Relaxed structures: Im-3m Fe(110) on C2/m NbAs2(001)

8 cells of Fe(110) on 3 of NbAs2(001), with [1-1-1] along [110]; the film is strained by +3.3% and +0.4% in the plane and −2.0% along its normal. The learned potential PET-MAD placed the film on the substrate, for up to three pairs of terminations. DFT then relaxed up to 6 Å on each side of the interface, with the rest of the substrate held and the rest of the film rigid, and the same atoms of each slab alone.

The interface (24 As, 48 Fe and 12 Nb atoms), relaxed in r2SCAN+rVV10:
84
Lattice="-1.7023 4.6809 0 -8.5113 -4.6809 0 0 0 38.4" pbc="T T F"
As -8.51 0.724 7.383
As -5.106 0.723 7.383
As -1.701 0.724 7.383
As -8.51 -2.255 7.841
As -5.106 -2.255 7.841
As -3.403 2.426 7.841
Nb -6.81 -3.043 9.864
Nb -5.108 1.637 9.864
Nb -1.704 1.637 9.864
As -6.807 -0.371 10.377
As -3.402 -0.371 10.377
As -1.7 4.31 10.377
As -8.514 -2.546 11.936
As -5.11 -2.546 11.936
As -3.407 2.135 11.936
Nb -8.511 0.115 12.494
Nb -5.107 0.115 12.494
Nb -1.702 0.115 12.494
As -6.809 -0.718 14.366
As -3.405 -0.718 14.366
As -1.702 3.963 14.366
As -6.806 -3.177 14.772
As -5.104 1.496 14.769
As -1.692 1.508 14.767
Nb -8.519 -3.928 16.662
Nb -6.788 0.708 16.66
Nb -3.404 0.718 16.667
As -5.086 -1.375 16.904
As -8.513 -1.333 16.919
As -3.411 3.35 16.869
Nb -1.757 3.151 18.843
Nb -6.793 -1.594 18.871
Nb -3.358 -1.531 18.881
As -5.123 0.518 19.031
As -1.687 0.584 19.087
As -8.518 0.465 19.216
Fe -2.984 1.74 21.039
Fe -8.874 -2.902 21.063
Fe -4.728 -0.646 21.139
Fe -2.102 -0.635 21.138
Fe -6.358 -2.877 21.209
Fe -9.724 -0.58 21.201
Fe -7.23 -0.554 21.203
Fe -5.532 1.75 21.169
Fe -3.799 0.588 23.106
Fe -1.25 0.585 23.106
Fe -4.664 2.925 23.117
Fe -2.112 2.912 23.118
Fe -8.074 -1.765 23.157
Fe -5.514 -1.734 23.169
Fe -8.914 0.594 23.176
Fe -6.356 0.606 23.17
Fe -8.923 -2.927 25.125
Fe -6.361 -2.918 25.142
Fe -9.778 -0.589 25.127
Fe -7.22 -0.583 25.139
Fe -4.657 -0.571 25.131
Fe -2.112 -0.575 25.113
Fe -5.502 1.769 25.128
Fe -2.956 1.765 25.114
Fe -8.068 -1.747 27.112
Fe -5.515 -1.747 27.112
Fe -8.919 0.593 27.112
Fe -6.366 0.593 27.112
Fe -3.812 0.593 27.112
Fe -1.259 0.593 27.112
Fe -4.663 2.934 27.112
Fe -2.11 2.934 27.112
Fe -8.919 -2.917 29.09
Fe -6.366 -2.917 29.09
Fe -9.77 -0.577 29.09
Fe -7.217 -0.577 29.09
Fe -4.663 -0.577 29.09
Fe -2.11 -0.577 29.09
Fe -5.515 1.763 29.09
Fe -2.961 1.763 29.09
Fe -8.068 -1.747 31.068
Fe -5.515 -1.747 31.068
Fe -8.919 0.593 31.068
Fe -6.366 0.593 31.068
Fe -3.812 0.593 31.068
Fe -1.259 0.593 31.068
Fe -4.663 2.934 31.068
Fe -2.11 2.934 31.068

The slab of C2/m NbAs2(001) alone (24 As and 12 Nb atoms), relaxed in r2SCAN+rVV10:
36
Lattice="-1.7023 4.6809 0 -8.5113 -4.6809 0 0 0 25.6" pbc="T T F"
As -8.51 0.724 6.942
As -5.106 0.723 6.942
As -1.701 0.724 6.942
As -8.51 -2.255 7.4
As -5.106 -2.255 7.4
As -3.403 2.426 7.4
Nb -6.81 -3.043 9.424
Nb -5.108 1.637 9.424
Nb -1.704 1.637 9.424
As -6.807 -0.371 9.936
As -3.402 -0.371 9.936
As -1.7 4.31 9.936
As -8.514 -2.546 11.495
As -5.11 -2.546 11.495
As -3.407 2.135 11.495
Nb -8.511 0.115 12.053
Nb -5.107 0.115 12.053
Nb -1.702 0.115 12.053
As -6.809 -0.718 13.925
As -3.405 -0.718 13.925
As -1.702 3.963 13.925
As -6.804 -3.173 14.331
As -5.102 1.508 14.331
As -1.697 1.508 14.331
Nb -8.507 -3.914 16.262
Nb -6.805 0.767 16.262
Nb -3.4 0.767 16.262
As -8.506 -1.329 16.394
As -5.101 -1.329 16.394
As -3.399 3.352 16.394
Nb -6.803 -1.774 18.233
Nb -3.398 -1.774 18.233
Nb -1.696 2.907 18.233
As -8.518 0.342 18.606
As -5.113 0.342 18.606
As -1.709 0.342 18.606

The strained slab of Im-3m Fe(110) alone (48 Fe atoms), relaxed in r2SCAN+rVV10:
48
Lattice="-1.7023 4.6809 0 -8.5113 -4.6809 0 0 0 23.04" pbc="T T F"
Fe -8.928 -2.92 6.61
Fe -6.375 -2.92 6.61
Fe -9.779 -0.579 6.61
Fe -7.226 -0.579 6.61
Fe -4.673 -0.58 6.61
Fe -2.119 -0.58 6.61
Fe -5.524 1.761 6.61
Fe -2.97 1.761 6.61
Fe -8.077 -1.75 8.551
Fe -5.524 -1.75 8.551
Fe -8.928 0.591 8.551
Fe -6.375 0.591 8.551
Fe -3.821 0.591 8.551
Fe -1.268 0.591 8.551
Fe -4.673 2.931 8.551
Fe -2.119 2.931 8.551
Fe -8.928 -2.92 10.539
Fe -6.375 -2.92 10.539
Fe -9.779 -0.579 10.539
Fe -7.226 -0.579 10.539
Fe -4.673 -0.58 10.539
Fe -2.119 -0.58 10.539
Fe -5.524 1.761 10.539
Fe -2.97 1.761 10.539
Fe -8.077 -1.75 12.509
Fe -5.524 -1.75 12.509
Fe -8.928 0.591 12.509
Fe -6.375 0.591 12.509
Fe -3.821 0.591 12.509
Fe -1.268 0.591 12.509
Fe -4.673 2.931 12.509
Fe -2.119 2.931 12.509
Fe -8.928 -2.92 14.487
Fe -6.375 -2.92 14.487
Fe -9.779 -0.58 14.487
Fe -7.226 -0.58 14.487
Fe -4.673 -0.58 14.487
Fe -2.119 -0.58 14.487
Fe -5.524 1.761 14.487
Fe -2.97 1.761 14.487
Fe -8.077 -1.75 16.465
Fe -5.524 -1.75 16.465
Fe -8.928 0.591 16.465
Fe -6.375 0.591 16.465
Fe -3.821 0.591 16.465
Fe -1.268 0.591 16.465
Fe -4.673 2.931 16.465
Fe -2.119 2.931 16.465

The interface (24 As, 48 Fe and 12 Nb atoms), relaxed in r2SCAN+rVV10:
84
Lattice="-1.7023 4.6809 0 -8.5113 -4.6809 0 0 0 38.4" pbc="T T F"
As -6.819 -3.509 7.586
As -5.117 1.172 7.586
As -1.712 1.172 7.586
Nb -8.512 -1.399 7.925
Nb -5.107 -1.399 7.925
Nb -3.405 3.282 7.925
As -6.81 -1.666 9.807
As -3.405 -1.666 9.807
As -1.703 3.015 9.807
Nb -8.512 -3.756 9.969
Nb -6.81 0.925 9.969
Nb -3.405 0.925 9.969
As -8.512 0.148 11.901
As -5.108 0.148 11.901
As -1.703 0.148 11.901
As -8.511 -2.297 12.305
As -5.107 -2.297 12.305
As -3.405 2.383 12.305
Nb -6.809 -3.13 14.178
Nb -5.107 1.55 14.178
Nb -1.702 1.55 14.178
As -6.802 -0.453 14.791
As -3.413 -0.456 14.787
As -1.705 4.223 14.773
As -8.514 -2.544 16.211
As -5.108 -2.527 16.244
As -3.394 2.142 16.199
Nb -8.515 0.132 16.825
Nb -1.705 0.117 16.835
Nb -5.105 0.157 16.864
As -1.686 3.908 18.659
As -3.471 -0.663 18.819
As -6.838 -0.618 18.825
As -4.912 1.674 18.983
As -6.966 -3.228 19.065
As -1.656 1.429 19.113
Fe -8.562 -4.219 20.828
Fe -3.465 2.711 20.837
Fe -4.339 -1.99 20.944
Fe -9.411 -1.854 20.94
Fe -5.221 0.322 20.914
Fe -6.851 -1.892 20.989
Fe -7.688 0.421 20.991
Fe -2.677 0.355 20.98
Fe -7.739 -3.111 22.915
Fe -8.59 -0.765 22.94
Fe -6.028 -0.774 22.947
Fe -3.48 -0.782 22.93
Fe -4.33 1.564 22.909
Fe -1.772 1.577 22.899
Fe -2.636 3.913 22.877
Fe -6.883 1.568 22.963
Fe -8.593 -4.291 24.903
Fe -9.444 -1.949 24.902
Fe -6.888 -1.949 24.921
Fe -4.325 -1.941 24.926
Fe -7.739 0.392 24.923
Fe -5.176 0.401 24.916
Fe -2.625 0.395 24.903
Fe -3.476 2.735 24.898
Fe -7.734 -3.118 26.895
Fe -8.585 -0.778 26.895
Fe -6.031 -0.778 26.895
Fe -3.478 -0.778 26.895
Fe -6.882 1.563 26.895
Fe -4.329 1.563 26.895
Fe -1.776 1.563 26.895
Fe -2.627 3.904 26.895
Fe -8.585 -4.288 28.872
Fe -9.436 -1.948 28.872
Fe -6.882 -1.948 28.872
Fe -4.329 -1.948 28.872
Fe -7.734 0.393 28.872
Fe -5.18 0.393 28.872
Fe -2.627 0.393 28.872
Fe -3.478 2.733 28.872
Fe -7.734 -3.118 30.851
Fe -8.585 -0.778 30.851
Fe -6.031 -0.778 30.851
Fe -3.478 -0.778 30.851
Fe -6.882 1.563 30.851
Fe -4.329 1.563 30.851
Fe -1.776 1.563 30.851
Fe -2.627 3.904 30.851

The slab of C2/m NbAs2(001) alone (24 As and 12 Nb atoms), relaxed in r2SCAN+rVV10:
36
Lattice="-1.7023 4.6809 0 -8.5113 -4.6809 0 0 0 25.6" pbc="T T F"
As -6.819 -3.509 6.952
As -5.117 1.172 6.952
As -1.712 1.172 6.952
Nb -8.512 -1.399 7.29
Nb -5.107 -1.399 7.29
Nb -3.405 3.282 7.29
As -6.81 -1.666 9.173
As -3.405 -1.666 9.173
As -1.703 3.015 9.173
Nb -8.512 -3.756 9.334
Nb -6.81 0.925 9.334
Nb -3.405 0.925 9.334
As -8.512 0.148 11.266
As -5.108 0.148 11.266
As -1.703 0.148 11.266
As -8.511 -2.297 11.671
As -5.107 -2.297 11.671
As -3.405 2.383 11.671
Nb -6.809 -3.13 13.543
Nb -5.107 1.55 13.543
Nb -1.702 1.55 13.543
As -6.8 -0.456 14.125
As -3.396 -0.456 14.125
As -1.694 4.225 14.125
As -8.508 -2.553 15.609
As -5.104 -2.553 15.609
As -3.401 2.128 15.609
Nb -8.502 0.107 16.186
Nb -5.098 0.107 16.186
Nb -1.693 0.107 16.185
As -6.801 -0.767 18.112
As -3.397 -0.77 18.111
As -1.695 3.913 18.112
As -8.506 0.935 18.674
As -5.099 0.935 18.675
As -1.697 0.933 18.675

The interface (24 As, 48 Fe and 12 Nb atoms), relaxed in r2SCAN+rVV10:
84
Lattice="-1.7023 4.6809 0 -8.5113 -4.6809 0 0 0 38.4" pbc="T T F"
As -8.511 -1.543 7.276
As -5.106 -1.543 7.276
As -3.404 3.138 7.276
Nb -6.808 -3.041 8.667
Nb -5.106 1.639 8.667
Nb -1.701 1.639 8.667
As -6.806 -0.386 9.221
As -3.401 -0.386 9.221
As -1.699 4.295 9.221
As -8.511 -2.551 10.765
As -5.107 -2.551 10.765
As -3.404 2.13 10.765
Nb -8.51 0.12 11.358
Nb -5.106 0.12 11.358
Nb -1.701 0.12 11.358
As -6.809 -0.718 13.222
As -3.405 -0.718 13.222
As -1.702 3.963 13.222
As -6.809 -3.13 13.61
As -5.107 1.551 13.61
As -1.702 1.551 13.61
Nb -8.508 -3.955 15.489
Nb -6.816 0.72 15.497
Nb -3.407 0.719 15.47
As -5.122 -1.276 16.147
As -3.408 3.403 16.113
As -8.504 -1.271 16.152
As -6.808 -3.353 17.52
As -5.097 1.312 17.48
As -1.71 1.33 17.459
Nb -3.382 -0.692 18.201
Nb -1.709 3.976 18.213
Nb -6.811 -0.685 18.281
As -5.013 -2.248 19.51
As -8.617 -2.23 19.577
As -3.39 2.495 19.576
Fe -1.428 1.013 21.216
Fe -7.425 -3.54 21.311
Fe -3.203 -1.337 21.27
Fe -4.003 0.957 21.309
Fe -5.698 -1.132 21.434
Fe -6.572 1.083 21.408
Fe -2.169 3.457 21.364
Fe -8.133 -1.055 21.48
Fe -9.059 -2.422 23.331
Fe -9.885 -0.065 23.344
Fe -2.231 -0.085 23.276
Fe -3.09 2.253 23.297
Fe -6.51 -2.395 23.376
Fe -7.332 -0.035 23.427
Fe -4.782 -0.048 23.379
Fe -5.647 2.287 23.355
Fe -7.336 -3.588 25.344
Fe -8.194 -1.256 25.343
Fe -3.069 -1.229 25.327
Fe -3.918 1.111 25.332
Fe -1.377 1.085 25.317
Fe -2.228 3.425 25.317
Fe -5.634 -1.233 25.351
Fe -6.471 1.119 25.366
Fe -9.03 -2.417 27.32
Fe -6.476 -2.417 27.32
Fe -9.881 -0.076 27.32
Fe -7.327 -0.076 27.32
Fe -4.774 -0.076 27.32
Fe -2.221 -0.076 27.32
Fe -5.625 2.264 27.32
Fe -3.072 2.264 27.32
Fe -7.327 -3.587 29.298
Fe -8.179 -1.247 29.298
Fe -5.625 -1.247 29.298
Fe -3.072 -1.247 29.298
Fe -6.476 1.094 29.298
Fe -3.923 1.094 29.298
Fe -1.37 1.094 29.298
Fe -2.221 3.434 29.298
Fe -9.03 -2.417 31.276
Fe -6.476 -2.417 31.276
Fe -9.881 -0.076 31.276
Fe -7.327 -0.076 31.276
Fe -4.774 -0.076 31.276
Fe -2.221 -0.076 31.276
Fe -5.625 2.264 31.276
Fe -3.072 2.264 31.276

The slab of C2/m NbAs2(001) alone (24 As and 12 Nb atoms), relaxed in r2SCAN+rVV10:
36
Lattice="-1.7023 4.6809 0 -8.5113 -4.6809 0 0 0 25.92" pbc="T T F"
As -8.511 -1.543 6.597
As -5.106 -1.543 6.597
As -3.404 3.138 6.597
Nb -6.808 -3.041 7.988
Nb -5.106 1.639 7.988
Nb -1.701 1.639 7.988
As -6.806 -0.386 8.542
As -3.401 -0.386 8.542
As -1.699 4.295 8.542
As -8.511 -2.551 10.086
As -5.107 -2.551 10.086
As -3.404 2.13 10.086
Nb -8.51 0.12 10.678
Nb -5.106 0.12 10.678
Nb -1.701 0.12 10.678
As -6.809 -0.718 12.543
As -3.405 -0.718 12.543
As -1.702 3.963 12.543
As -6.809 -3.13 12.931
As -5.107 1.551 12.931
As -1.702 1.551 12.931
Nb -8.516 -3.964 14.801
Nb -6.806 0.687 14.819
Nb -3.413 0.722 14.795
As -3.441 3.407 15.325
As -8.512 -1.295 15.421
As -5.072 -1.299 15.413
As -6.797 -3.274 16.838
As -1.749 1.221 16.934
As -5.076 1.283 16.853
Nb -1.752 3.884 17.388
Nb -3.412 -0.776 17.494
Nb -6.684 -0.691 17.545
As -3.292 2.412 18.843
As -8.609 0.127 19.049
As -5.103 -1.501 19.253
